Relaxed structures from a DFT study of interstitial H in a stack of monoclinic ZrO2(010) between TiN(001) electrodes with 5.5 more O per nm²

They can include metastable forms and reference structures, such as a clean host or a free molecule. Learned potentials proposed many of the starting structures, and made any amorphous part.

A periodic cell (HN60O124Ti60Zr56), relaxed in HSE06:
301
Lattice="10.6607 0 0 3.6445 10.1684 0 0.5174 -0.2549 30.6042" pbc="T T T"
Ti 4.981 3.641 0.025
Ti 3.364 6.175 0.018
Ti 12.137 8.565 0.001
Ti 8.306 9.229 0.038
N 11.189 2.298 0.148
Ti 9.863 6.651 0.099
Ti 5.823 7.695 0.058
N 6.144 9.852 0.123
N 8.928 0.422 0.213
N 4.844 1.318 0.173
N 7.202 3.053 0.192
N 3.046 3.928 0.223
N 5.395 5.637 0.208
N 11.952 6.41 0.165
N 3.668 8.159 0.215
N 10.224 8.948 0.243
N 9.551 4.705 0.272
N 7.847 7.244 0.254
N 0.362 0.094 2.236
Ti 8.96 0.517 2.216
N 6.871 0.94 2.205
Ti 4.804 1.355 2.196
N 2.729 1.771 2.206
Ti 11.293 2.155 2.153
N 9.245 2.608 2.209
N 5.104 3.485 2.176
N 11.649 4.305 2.171
N 7.487 5.159 2.237
N 3.36 6.049 2.188
N 9.899 6.826 2.226
N 5.751 7.735 2.203
Ti 3.68 8.24 2.232
N 12.278 8.55 2.199
N 8.142 9.395 2.167
Ti 6.064 9.921 2.206
Ti 7.209 3.025 2.253
Ti 3.004 3.81 2.261
Ti 9.595 4.675 2.302
Ti 5.391 5.598 2.302
Ti 11.973 6.431 2.284
Ti 7.84 7.262 2.314
Ti 10.217 9 2.299
N 8.939 0.512 4.345
N 4.797 1.353 4.326
Ti 2.728 1.757 4.339
N 11.335 2.193 4.319
N 7.187 3.051 4.328
Ti 5.103 3.476 4.32
N 3.053 3.89 4.333
Ti 11.668 4.275 4.307
Ti 7.484 5.161 4.344
Ti 3.376 6.029 4.302
N 11.957 6.421 4.339
Ti 9.883 6.846 4.344
Ti 5.755 7.729 4.316
N 3.677 8.147 4.348
Ti 8.149 9.404 4.285
N 6.058 9.835 4.332
Ti 0.323 0.106 4.384
Ti 6.891 0.931 4.358
Ti 9.265 2.602 4.353
N 9.576 4.722 4.353
N 5.434 5.605 4.352
N 7.82 7.281 4.372
Ti 12.262 8.576 4.354
N 10.204 8.973 4.359
Ti 8.917 0.562 6.439
N 2.742 1.769 6.426
Ti 7.227 3.043 6.396
N 5.134 3.486 6.441
Ti 3.023 3.887 6.415
Ti 9.615 4.686 6.398
Ti 5.399 5.65 6.402
Ti 12.001 6.396 6.393
Ti 7.803 7.324 6.423
Ti 3.688 8.115 6.435
Ti 10.152 8.985 6.423
N 0.314 0.101 6.498
N 6.865 0.942 6.497
Ti 4.794 1.308 6.451
Ti 11.324 2.223 6.459
N 9.266 2.613 6.493
N 11.659 4.304 6.5
N 7.511 5.161 6.461
N 3.366 6.027 6.483
N 9.896 6.828 6.483
N 5.731 7.736 6.502
N 12.271 8.564 6.499
N 8.12 9.407 6.46
Ti 6.086 9.833 6.485
N 4.839 1.486 8.393
N 11.369 2.18 8.447
N 3.119 3.847 8.41
N 5.45 5.598 8.418
N 11.96 6.465 8.412
N 5.893 9.884 8.427
N 7.202 3.051 8.497
Ti 5.115 3.521 8.549
N 9.576 4.697 8.45
N 7.873 7.269 8.506
N 10.187 8.927 8.46
N 8.896 0.581 8.579
Ti 9.959 6.658 8.623
N 3.65 8.114 8.561
Ti 0.283 0.21 8.685
Ti 6.907 1.052 8.654
Ti 7.455 5.157 8.694
Ti 12.247 8.48 8.656
Ti 5.651 7.747 8.772
Ti 11.757 4.234 8.921
Ti 3.333 5.99 8.897
Ti 2.924 1.574 9.027
Ti 9.31 2.723 9.008
Ti 8.358 9.09 9.051
O 3.778 0.295 10.219
O 2.097 5.099 10.311
O 5.082 3.428 10.528
O 10.654 3.553 10.453
O 7.494 5.079 10.51
O 10.17 6.242 10.514
O 6.049 8.098 10.497
O 11.997 8.616 10.548
O 10.693 0.575 10.604
O 6.775 0.857 10.578
O 4.283 6.126 10.595
O 2.469 2.407 10.66
O 8.968 8.57 10.773
O 8.526 2.553 10.932
Zr 8.756 0.317 11.451
Zr 3.536 4.439 11.549
Zr 9.141 4.655 11.533
Zr 6.407 2.53 11.831
Zr 11.524 2.155 11.92
Zr 10.598 7.602 11.958
Zr 7.89 9.787 11.964
Zr 5.228 7.223 12.116
O 4.863 1.313 12.784
O 9.099 6.293 12.829
O 10.015 1.128 12.944
O 3.663 6.081 12.939
O 12.049 8.88 13.035
O 7.455 1.134 13.14
O 2.274 3.581 13.057
O 10.343 3.646 13.091
O 4.99 3.699 13.132
O 7.658 3.722 13.095
O 6.755 8.617 13.149
O 2.125 0.987 13.159
O 4.173 8.583 13.166
O 9.409 8.826 13.243
O 11.65 6.336 13.317
O 6.386 6.189 13.4
Zr 3.584 2.295 14.125
Zr 8.92 2.357 14.143
Zr 13.307 7.412 14.077
Zr 8.041 7.303 14.208
Zr 6.224 4.554 14.611
Zr 11.58 4.643 14.557
Zr 5.37 9.626 14.568
Zr 10.754 9.72 14.611
O 3.458 0.576 15.282
O 8.731 0.673 15.368
O 2.532 5.731 15.372
O 7.896 5.667 15.401
O 2.138 3.222 15.687
O 4.777 3.214 15.672
O 7.454 3.193 15.729
O 10.144 3.254 15.655
O 3.907 8.316 15.682
O 6.572 8.3 15.745
O 9.255 8.29 15.719
O 11.91 8.342 15.689
O 0.783 0.641 15.97
O 6.086 0.636 16.012
O 10.574 5.709 16.016
O 5.242 5.69 16.055
Zr 3.547 4.625 16.729
Zr 13.381 9.722 16.712
Zr 8.904 4.59 16.781
Zr 8.034 9.681 16.756
Zr 6.18 2.314 17.219
Zr 11.541 2.315 17.179
Zr 5.331 7.391 17.222
Zr 10.653 7.396 17.198
O 4.468 1.234 17.92
O 9.828 1.252 17.908
O 8.974 6.306 17.94
O 3.625 6.318 17.978
O 12.104 8.826 18.217
O 2.312 3.715 18.264
O 7.649 3.679 18.281
O 10.317 3.699 18.317
O 4.107 8.816 18.316
O 6.78 8.774 18.271
O 9.446 8.78 18.345
O 4.972 3.703 18.356
O 1.816 1.245 18.658
O 7.126 1.232 18.681
O 6.295 6.309 18.691
O 11.631 6.349 18.695
Zr 13.315 7.564 19.325
Zr 3.535 2.3 19.38
Zr 8.865 2.282 19.377
Zr 8.013 7.386 19.387
H 3.365 5.34 19.595
Zr 6.284 4.582 19.841
Zr 11.525 4.576 19.781
Zr 5.403 9.693 19.831
Zr 10.696 9.685 19.83
O 2.82 5.613 20.355
O 3.471 0.587 20.532
O 8.803 0.564 20.515
O 8.01 5.65 20.524
O 10.126 3.207 20.847
O 3.948 8.305 20.846
O 4.813 3.184 20.882
O 6.608 8.29 20.944
O 9.28 8.283 20.881
O 11.954 8.272 20.904
O 7.483 3.199 20.977
O 2.138 3.269 20.954
O 0.794 0.603 21.267
O 6.143 0.572 21.297
O 5.34 5.63 21.323
O 10.715 5.647 21.304
Zr 8.932 4.567 22.026
Zr 8.053 9.661 22.015
Zr 13.406 9.688 22.004
Zr 3.655 4.506 22.105
Zr 11.534 2.324 22.443
Zr 5.36 7.366 22.446
Zr 10.681 7.383 22.432
Zr 6.217 2.29 22.451
O 4.499 1.211 23.146
O 3.592 6.292 23.084
O 8.961 6.305 23.128
O 9.817 1.223 23.173
O 12.112 8.764 23.445
O 2.335 3.677 23.517
O 7.676 3.684 23.544
O 10.336 3.699 23.529
O 4.111 8.739 23.518
O 6.788 8.733 23.481
O 9.449 8.761 23.529
O 4.996 3.679 23.555
O 1.829 1.204 23.816
O 7.174 1.238 23.881
O 6.267 6.282 23.935
O 11.629 6.303 23.897
Zr 3.519 2.257 24.629
Zr 7.988 7.336 24.611
Zr 13.312 7.347 24.6
Zr 8.898 2.312 24.663
Zr 5.327 9.697 25.04
Zr 10.703 9.689 24.987
Zr 6.293 4.558 25.143
Zr 11.604 4.616 25.113
O 3.348 0.573 25.738
O 7.94 5.688 25.82
O 8.666 0.666 25.858
O 2.634 5.664 25.853
O 3.866 8.277 26.046
O 4.824 3.122 26.087
O 10.205 3.269 26.056
O 9.24 8.252 26.074
O 11.913 8.361 26.081
O 2.189 3.16 26.16
O 6.521 8.314 26.198
O 5.907 0.513 26.34
O 11.279 0.65 26.321
O 7.512 3.216 26.319
O 10.588 5.805 26.442
O 5.216 5.583 26.492
Zr 7.959 9.593 27.2
Zr 13.345 9.65 27.243
Zr 3.621 4.407 27.33
Zr 9.094 4.654 27.317
Zr 6.177 2.101 27.582
Zr 5.129 7.316 27.565
Zr 10.62 7.629 27.633
Zr 11.57 2.242 27.67
O 4.432 1.056 28.38
O 4.224 8.931 28.465
O 10.046 3.311 28.599
O 2.064 3.788 28.648
O 12.269 8.4 28.645
O 2.055 0.861 28.732
O 7.403 1.008 28.728
O 10.196 0.957 28.678
O 5.234 3.484 28.716
O 3.902 5.989 28.679
O 9.16 8.742 28.661
O 7.8 4.829 28.803
O 10.173 6.163 28.846
O 6.553 7.588 28.838
Ti 0.697 -0.08 29.943
Ti 3.402 1.165 30.07
Ti 9.799 2.5 30.32
Ti 7.382 0.816 30.511
Ti 12.325 4.03 30.56
Ti 7.937 4.912 30.572
